Relaxed structures from a DFT study of interstitial N at the perfect 60° dislocation in Si (Fd-3m)

They can include metastable forms and reference structures, such as a clean host or a free molecule. Learned potentials proposed many of the starting structures, and made any amorphous part.

The defect in the dipole's cell (NSi576, charge +1), relaxed in r2SCAN:
577
Lattice="18.2425 -18.9558 -1.0481 21.6862 18.9558 0.6063 0 0 15.3992" pbc="T T T"
Si 23.821 -0.397 -0.193
Si 25.964 0.446 -0.203
Si 17.621 -2.754 -0.064
Si 19.84 -16.195 0.022
Si 22.122 -15.398 0.029
Si 20.044 -6.716 0.049
Si 22.254 -5.92 0.042
Si 15.472 -3.59 0.008
Si 22.095 -3.555 -0.043
Si 24.302 -2.735 -0.03
Si 15.505 -15.414 0.087
Si 22.282 -13.028 0.075
Si 24.554 -12.263 0.111
Si 17.854 -12.239 0.099
Si 17.893 -9.881 0.114
Si 24.595 -9.868 0.103
Si 20.103 -9.079 0.084
Si 26.837 -6.637 0.105
Si 15.64 -5.941 0.091
Si 29.082 -3.283 0.108
Si 11.296 -3.179 0.147
Si 15.649 -13.065 0.152
Si 13.544 -9.137 0.189
Si 26.849 -9.064 0.156
Si 13.499 -6.822 0.154
Si 29.089 -5.739 0.16
Si 31.523 -2.581 0.295
Si 10.892 -0.93 0.334
Si 11.344 -9.861 0.362
Si 9.127 -6.144 0.492
Si 38.832 -0.42 0.532
Si 32.276 -0.299 0.519
Si 34.54 0.432 0.541
Si 6.914 -6.79 0.617
Si 9.142 -3.858 0.593
Si 4.996 -2.757 0.766
Si 34.973 2.762 0.759
Si 33.032 6.793 0.912
Si 5.442 -0.418 0.975
Si 7.714 0.311 1.041
Si 1.173 0.416 0.985
Si 30.78 3.919 1.028
Si 8.404 2.623 1.135
Si 30.808 6.189 1.064
Si 29.048 0.918 1.163
Si 28.598 9.86 1.163
Si 10.844 3.299 1.339
Si 10.843 5.755 1.289
Si 13.094 6.652 1.347
Si 13.084 9.083 1.292
Si 26.396 9.14 1.321
Si 15.328 9.918 1.332
Si 15.362 12.337 1.3
Si 28.636 3.166 1.365
Si 17.675 5.924 1.423
Si 24.293 5.939 1.404
Si 19.888 6.719 1.429
Si 26.433 6.824 1.357
Si 19.835 9.083 1.394
Si 22.049 9.881 1.379
Si 22.096 12.24 1.393
Si 17.652 13.052 1.387
Si 24.305 13.064 1.354
Si 17.811 15.421 1.429
Si 24.46 15.416 1.421
Si 15.622 2.734 1.491
Si 22.3 2.753 1.545
Si 17.83 3.558 1.511
Si 24.448 3.587 1.488
Si 20.112 16.201 1.464
Si 13.97 -0.451 1.673
Si 20.529 -0.408 1.717
Si 27.177 -0.287 1.749
Si 16.108 0.396 1.658
Si 22.706 0.41 1.722
Si 18.747 -3.563 1.876
Si 25.531 -3.493 1.925
Si 14.371 -2.802 1.928
Si 20.93 -2.756 1.86
Si 16.539 -16.23 1.987
Si 18.773 -15.393 1.957
Si 18.938 -13.033 2.012
Si 21.175 -12.233 2.001
Si 21.22 -9.865 2.007
Si 16.797 -9.091 2.044
Si 23.457 -9.075 2.018
Si 16.734 -6.738 2.016
Si 23.414 -6.696 1.977
Si 18.917 -5.923 1.966
Si 25.647 -5.878 2.008
Si 27.771 -2.601 1.973
Si 14.583 -12.253 2.084
Si 14.614 -9.917 2.108
Si 27.973 -9.913 2.099
Si 30.223 -6.606 2.107
Si 12.433 -6.185 2.132
Si 12.361 -3.903 2.053
Si 32.511 -5.859 2.204
Si 32.635 -3.473 2.222
Si 10.235 -9.156 2.327
Si 34.985 -2.746 2.329
Si 31.168 0.737 2.295
Si 10.228 -6.857 2.381
Si 35.524 -0.421 2.453
Si 37.792 0.39 2.465
Si 5.871 -5.983 2.574
Si 8.125 -2.953 2.553
Si 5.942 -3.652 2.661
Si 33.963 3.63 2.697
Si 10.846 -0.897 2.779
Si 31.763 2.945 2.844
Si 34.063 5.957 2.801
Si 2.206 -0.4 2.909
Si 4.491 0.404 2.945
Si 8.569 -0.671 2.962
Si 4.962 2.743 3.002
Si 29.709 6.851 3.036
Si 7.306 3.468 3.062
Si 7.423 5.861 3.092
Si 29.694 9.146 3.075
Si 9.71 6.607 3.191
Si 11.96 9.915 3.202
Si 25.312 9.932 3.243
Si 12.15 2.632 3.319
Si 14.284 5.89 3.293
Si 27.547 6.053 3.262
Si 16.515 6.717 3.325
Si 23.193 6.73 3.33
Si 16.471 9.104 3.273
Si 23.137 9.085 3.301
Si 18.715 9.877 3.311
Si 18.763 12.247 3.313
Si 25.345 12.258 3.269
Si 21.009 13.035 3.324
Si 25.549 2.802 3.43
Si 14.395 3.505 3.377
Si 27.635 3.729 3.389
Si 21.006 5.925 3.364
Si 21.185 15.396 3.381
Si 23.434 16.221 3.372
Si 12.688 0.312 3.502
Si 18.99 2.757 3.46
Si 21.175 3.566 3.453
Si 17.213 -0.418 3.624
Si 19.374 0.408 3.613
Si 23.905 -0.389 3.669
Si 26.069 0.49 3.669
Si 22.096 -3.552 3.804
Si 17.625 -2.762 3.791
Si 24.31 -2.737 3.82
Si 19.829 -16.195 3.872
Si 15.478 -15.426 3.917
Si 22.111 -15.393 3.878
Si 22.276 -13.027 3.924
Si 17.846 -12.247 3.945
Si 20.1 -9.082 3.931
Si 20.044 -6.717 3.895
Si 15.636 -5.953 3.946
Si 22.255 -5.919 3.889
Si 15.481 -3.598 3.852
Si 29.067 -3.311 3.947
Si 11.218 -2.998 3.863
Si 15.637 -13.073 3.986
Si 24.548 -12.263 3.957
Si 17.889 -9.887 3.961
Si 24.591 -9.871 3.951
Si 26.846 -9.072 4.004
Si 26.831 -6.647 3.953
Si 29.081 -5.76 4.004
Si 13.543 -9.181 4.067
Si 13.509 -6.871 4.058
Si 31.494 -2.64 4.133
Si 11.338 -9.903 4.216
Si 32.066 -0.312 4.194
Si 9.135 -6.098 4.334
Si 34.409 0.416 4.331
Si 9.134 -3.798 4.42
Si 38.819 -0.428 4.375
Si 6.928 -6.777 4.477
Si 5.017 -2.753 4.628
Si 34.938 2.736 4.574
Si 1.146 0.42 4.824
Si 33.018 6.745 4.764
Si 5.547 -0.427 4.865
Si 30.807 3.78 4.854
Si 30.808 6.075 4.908
Si 7.887 0.289 4.98
Si 8.439 2.627 4.995
Si 28.611 9.863 5.039
Si 10.848 5.754 5.143
Si 13.086 9.07 5.146
Si 26.397 9.16 5.149
Si 10.859 3.303 5.197
Si 13.097 6.645 5.199
Si 26.433 6.849 5.16
Si 19.83 9.085 5.243
Si 15.342 9.868 5.2
Si 22.045 9.882 5.229
Si 22.093 12.243 5.244
Si 15.391 12.258 5.181
Si 17.662 13.024 5.247
Si 24.306 13.063 5.216
Si 15.608 2.733 5.337
Si 28.71 2.981 5.334
Si 17.667 5.925 5.27
Si 24.299 5.944 5.255
Si 19.882 6.718 5.281
Si 17.835 15.389 5.293
Si 24.472 15.417 5.284
Si 20.119 16.189 5.318
Si 22.304 2.759 5.393
Si 17.821 3.554 5.358
Si 24.458 3.591 5.351
Si 13.839 -0.499 5.497
Si 20.531 -0.41 5.547
Si 16.004 0.383 5.493
Si 22.692 0.413 5.535
Si 18.747 -3.57 5.727
Si 20.926 -2.758 5.706
Si 27.211 -0.336 5.651
Si 16.506 -16.23 5.83
Si 18.752 -15.4 5.806
Si 23.404 -6.706 5.827
Si 18.922 -5.929 5.816
Si 12.288 -3.741 5.815
Si 25.519 -3.514 5.775
Si 14.372 -2.809 5.765
Si 27.765 -2.649 5.822
Si 18.926 -13.04 5.861
Si 14.595 -12.278 5.937
Si 21.167 -12.241 5.852
Si 21.213 -9.872 5.857
Si 27.971 -9.915 5.948
Si 16.798 -9.096 5.894
Si 23.451 -9.085 5.868
Si 16.739 -6.741 5.866
Si 12.383 -6.068 5.948
Si 25.638 -5.894 5.858
Si 14.627 -9.952 5.967
Si 30.22 -6.614 5.955
Si 32.513 -5.884 6.046
Si 32.64 -3.503 6.045
Si 10.24 -9.153 6.166
Si 10.217 -6.848 6.219
Si 34.982 -2.755 6.169
Si 35.469 -0.419 6.247
Si 31.349 0.634 6.189
Si 37.758 0.389 6.291
Si 5.88 -5.962 6.424
Si 8.184 -2.951 6.427
Si 29.062 0.859 6.358
Si 5.981 -3.631 6.522
Si 34.006 3.614 6.547
Si 2.182 -0.395 6.733
Si 31.833 2.881 6.699
Si 34.076 5.941 6.652
Si 4.449 0.415 6.751
Si 4.961 2.748 6.84
Si 8.772 -0.727 6.921
Si 7.305 3.481 6.901
Si 7.421 5.868 6.936
Si 29.742 6.762 6.899
Si 29.722 9.085 6.93
Si 9.709 6.608 7.039
Si 14.281 5.877 7.148
Si 27.512 6.154 7.091
Si 16.476 9.077 7.139
Si 23.138 9.088 7.15
Si 11.959 9.909 7.052
Si 25.324 9.907 7.1
Si 25.36 12.245 7.123
Si 12.151 2.597 7.178
Si 14.39 3.491 7.232
Si 27.612 3.873 7.175
Si 21.009 5.923 7.213
Si 16.514 6.697 7.185
Si 23.196 6.734 7.179
Si 18.714 9.867 7.169
Si 18.765 12.236 7.175
Si 21.006 13.03 7.178
Si 21.181 15.39 7.235
Si 23.42 16.225 7.217
Si 18.989 2.757 7.306
Si 25.577 2.787 7.279
Si 21.175 3.561 7.302
Si 17.211 -0.415 7.442
Si 12.75 0.282 7.425
Si 19.385 0.407 7.447
Si 23.783 -0.407 7.499
Si 25.921 0.427 7.481
Si 17.617 -2.759 7.635
Si 19.835 -16.198 7.713
Si 22.118 -15.401 7.725
Si 20.037 -6.723 7.747
Si 22.247 -5.927 7.739
Si 15.469 -3.598 7.707
Si 22.08 -3.562 7.651
Si 24.284 -2.743 7.659
Si 15.478 -15.429 7.787
Si 15.636 -13.081 7.849
Si 22.278 -13.032 7.772
Si 24.55 -12.269 7.809
Si 17.843 -12.249 7.797
Si 17.885 -9.89 7.812
Si 24.59 -9.876 7.802
Si 20.096 -9.086 7.782
Si 26.828 -6.653 7.803
Si 15.633 -5.952 7.79
Si 29.066 -3.317 7.797
Si 11.296 -3.18 7.847
Si 13.534 -9.162 7.887
Si 26.845 -9.076 7.854
Si 13.493 -6.841 7.853
Si 29.08 -5.767 7.856
Si 31.528 -2.692 7.96
Si 10.893 -0.931 8.034
Si 32.258 -0.404 8.035
Si 11.333 -9.896 8.06
Si 9.125 -6.144 8.192
Si 38.814 -0.421 8.209
Si 34.507 0.398 8.215
Si 6.914 -6.794 8.315
Si 9.141 -3.858 8.293
Si 34.939 2.73 8.447
Si 4.991 -2.748 8.463
Si 33.026 6.749 8.604
Si 5.441 -0.413 8.674
Si 7.714 0.312 8.741
Si 1.161 0.415 8.675
Si 28.938 0.838 8.782
Si 8.404 2.622 8.834
Si 30.873 3.63 8.755
Si 30.858 5.972 8.792
Si 28.6 9.853 8.861
Si 10.843 3.294 9.039
Si 10.841 5.748 8.989
Si 13.093 6.64 9.049
Si 13.084 9.066 8.997
Si 26.399 9.128 9.02
Si 15.385 12.26 9.037
Si 28.661 3.091 9.09
Si 17.672 5.924 9.126
Si 24.293 5.936 9.104
Si 19.884 6.718 9.13
Si 26.439 6.808 9.058
Si 19.832 9.082 9.096
Si 15.34 9.868 9.054
Si 22.044 9.882 9.079
Si 22.093 12.241 9.094
Si 17.657 13.031 9.101
Si 24.3 13.067 9.054
Si 17.824 15.401 9.15
Si 24.458 15.418 9.121
Si 15.619 2.732 9.19
Si 22.305 2.75 9.242
Si 17.825 3.557 9.211
Si 24.458 3.582 9.185
Si 20.116 16.194 9.171
Si 13.971 -0.454 9.374
Si 20.525 -0.41 9.42
Si 27.091 -0.343 9.435
Si 16.108 0.394 9.359
Si 22.702 0.407 9.428
Si 18.773 -15.395 9.65
Si 18.743 -3.568 9.576
Si 25.494 -3.517 9.611
Si 14.371 -2.806 9.627
Si 20.926 -2.759 9.559
Si 27.722 -2.64 9.648
Si 16.538 -16.228 9.68
Si 18.936 -13.034 9.708
Si 21.173 -12.237 9.698
Si 21.216 -9.87 9.705
Si 16.786 -9.104 9.742
Si 23.451 -9.084 9.716
Si 16.728 -6.748 9.714
Si 23.402 -6.707 9.675
Si 18.912 -5.929 9.665
Si 25.631 -5.896 9.702
Si 14.565 -12.284 9.785
Si 14.6 -9.941 9.807
Si 27.968 -9.92 9.799
Si 30.213 -6.621 9.807
Si 12.432 -6.191 9.829
Si 12.361 -3.909 9.75
Si 31 0.308 9.838
Si 32.504 -5.887 9.906
Si 32.619 -3.507 9.908
Si 10.235 -9.168 10.02
Si 34.972 -2.751 10.037
Si 10.227 -6.866 10.076
Si 35.53 -0.427 10.123
Si 37.797 0.386 10.152
Si 5.866 -5.971 10.261
Si 8.124 -2.951 10.252
Si 5.939 -3.642 10.355
Si 33.913 3.562 10.402
Si 10.847 -0.898 10.478
Si 34.034 5.907 10.501
Si 2.199 -0.397 10.602
Si 4.486 0.405 10.641
Si 8.569 -0.669 10.662
Si 31.773 2.58 10.746
Si 4.96 2.743 10.698
Si 29.726 6.799 10.699
Si 7.304 3.467 10.761
Si 7.421 5.858 10.791
Si 29.703 9.108 10.75
Si 9.708 6.602 10.89
Si 11.956 9.904 10.902
Si 25.309 9.932 10.936
Si 12.149 2.63 11.019
Si 14.284 5.887 10.997
Si 27.557 6.028 10.957
Si 16.516 6.707 11.038
Si 23.189 6.729 11.026
Si 16.475 9.09 10.997
Si 23.135 9.084 10.997
Si 18.716 9.871 11.019
Si 18.768 12.241 11.025
Si 25.344 12.259 10.965
Si 21.011 13.035 11.029
Si 25.552 2.792 11.128
Si 14.394 3.502 11.079
Si 21.172 3.564 11.147
Si 27.649 3.699 11.1
Si 21.003 5.923 11.062
Si 21.189 15.395 11.086
Si 23.435 16.222 11.073
N 31.371 -0.743 11.218
Si 12.688 0.31 11.202
Si 18.988 2.755 11.157
Si 17.214 -0.419 11.326
Si 19.376 0.407 11.318
Si 23.908 -0.391 11.378
Si 26.076 0.484 11.383
Si 22.095 -3.55 11.505
Si 17.627 -2.763 11.492
Si 24.308 -2.739 11.521
Si 19.832 -16.194 11.567
Si 15.547 -15.358 11.62
Si 22.113 -15.393 11.576
Si 22.276 -13.027 11.623
Si 17.87 -12.221 11.644
Si 20.108 -9.072 11.63
Si 20.046 -6.71 11.594
Si 26.817 -6.655 11.65
Si 15.636 -5.954 11.645
Si 22.257 -5.916 11.589
Si 15.482 -3.599 11.552
Si 29.004 -3.329 11.609
Si 11.219 -2.999 11.56
Si 31.332 -2.486 11.615
Si 15.666 -13.025 11.691
Si 24.547 -12.265 11.657
Si 17.899 -9.869 11.66
Si 24.587 -9.874 11.65
Si 26.84 -9.075 11.703
Si 29.059 -5.767 11.695
Si 13.542 -9.183 11.765
Si 13.509 -6.872 11.756
Si 11.337 -9.907 11.911
Si 9.135 -6.099 12.028
Si 9.134 -3.799 12.116
Si 38.82 -0.427 12.071
Si 32.338 0.451 12.066
Si 34.655 0.555 12.062
Si 6.925 -6.768 12.153
Si 5.018 -2.751 12.328
Si 35.026 2.856 12.299
Si 1.147 0.422 12.521
Si 33.016 6.738 12.462
Si 5.543 -0.425 12.563
Si 30.786 3.773 12.578
Si 30.804 6.074 12.592
Si 7.885 0.291 12.679
Si 8.438 2.628 12.695
Si 28.604 9.876 12.698
Si 10.848 5.756 12.844
Si 26.429 6.848 12.844
Si 26.396 9.16 12.835
Si 10.859 3.305 12.898
Si 24.296 5.943 12.947
Si 13.097 6.648 12.902
Si 13.085 9.075 12.85
Si 19.833 9.082 12.946
Si 15.335 9.886 12.912
Si 22.047 9.882 12.929
Si 22.096 12.243 12.945
Si 15.379 12.286 12.896
Si 24.308 13.063 12.914
Si 15.609 2.732 13.037
Si 24.445 3.589 13.04
Si 17.669 5.921 12.977
Si 19.883 6.716 12.982
Si 17.658 13.034 12.95
Si 17.829 15.4 12.998
Si 24.474 15.418 12.983
Si 20.117 16.192 13.019
Si 22.297 2.757 13.086
Si 28.695 2.985 13.075
Si 17.822 3.551 13.061
Si 13.839 -0.498 13.196
Si 16.004 0.383 13.194
Si 22.703 0.414 13.246
Si 20.54 -0.409 13.252
Si 18.753 -3.565 13.43
Si 20.934 -2.755 13.411
Si 27.257 -0.322 13.366
Si 16.536 -16.216 13.535
Si 18.774 -15.392 13.507
Si 23.408 -6.7 13.528
Si 18.927 -5.922 13.517
Si 12.289 -3.738 13.513
Si 25.524 -3.505 13.479
Si 14.374 -2.807 13.464
Si 27.77 -2.64 13.525
Si 18.937 -13.031 13.562
Si 14.611 -12.251 13.643
Si 21.175 -12.234 13.552
Si 21.218 -9.866 13.557
Si 27.974 -9.901 13.648
Si 16.807 -9.083 13.595
Si 23.455 -9.08 13.568
Si 16.745 -6.731 13.566
Si 30.217 -6.575 13.647
Si 12.385 -6.063 13.645
Si 25.641 -5.887 13.56
Si 14.635 -9.93 13.67
Si 32.479 -5.734 13.701
Si 32.562 -3.265 13.665
Si 34.965 -2.696 13.847
Si 10.239 -9.146 13.86
Si 10.22 -6.843 13.915
Si 35.539 -0.388 13.998
Si 37.81 0.402 14.01
Si 5.884 -5.967 14.116
Si 8.185 -2.952 14.125
Si 31.404 0.827 14.111
Si 29.102 0.882 14.113
Si 5.984 -3.635 14.218
Si 34.026 3.668 14.275
Si 2.179 -0.394 14.433
Si 34.09 5.986 14.363
Si 4.449 0.414 14.452
Si 4.96 2.748 14.541
Si 31.818 3.077 14.493
Si 29.708 6.841 14.549
Si 8.771 -0.727 14.619
Si 7.306 3.484 14.602
Si 7.423 5.873 14.636
Si 29.702 9.142 14.596
Si 9.711 6.618 14.739
Si 11.962 9.935 14.75
Si 14.281 5.88 14.849
Si 27.499 6.179 14.781
Si 16.475 9.087 14.841
Si 23.142 9.087 14.847
Si 25.328 9.908 14.793
Si 25.363 12.245 14.819
Si 12.152 2.6 14.878
Si 14.392 3.493 14.933
Si 27.555 3.9 14.873
Si 21.012 5.923 14.912
Si 16.513 6.703 14.887
Si 23.198 6.734 14.875
Si 18.715 9.871 14.868
Si 18.765 12.24 14.873
Si 21.008 13.032 14.878
Si 21.182 15.392 14.934
Si 23.422 16.225 14.916
Si 18.991 2.756 15.007
Si 25.548 2.794 14.971
Si 21.176 3.562 15
Si 17.213 -0.412 15.141
Si 12.749 0.284 15.125
Si 19.387 0.408 15.147
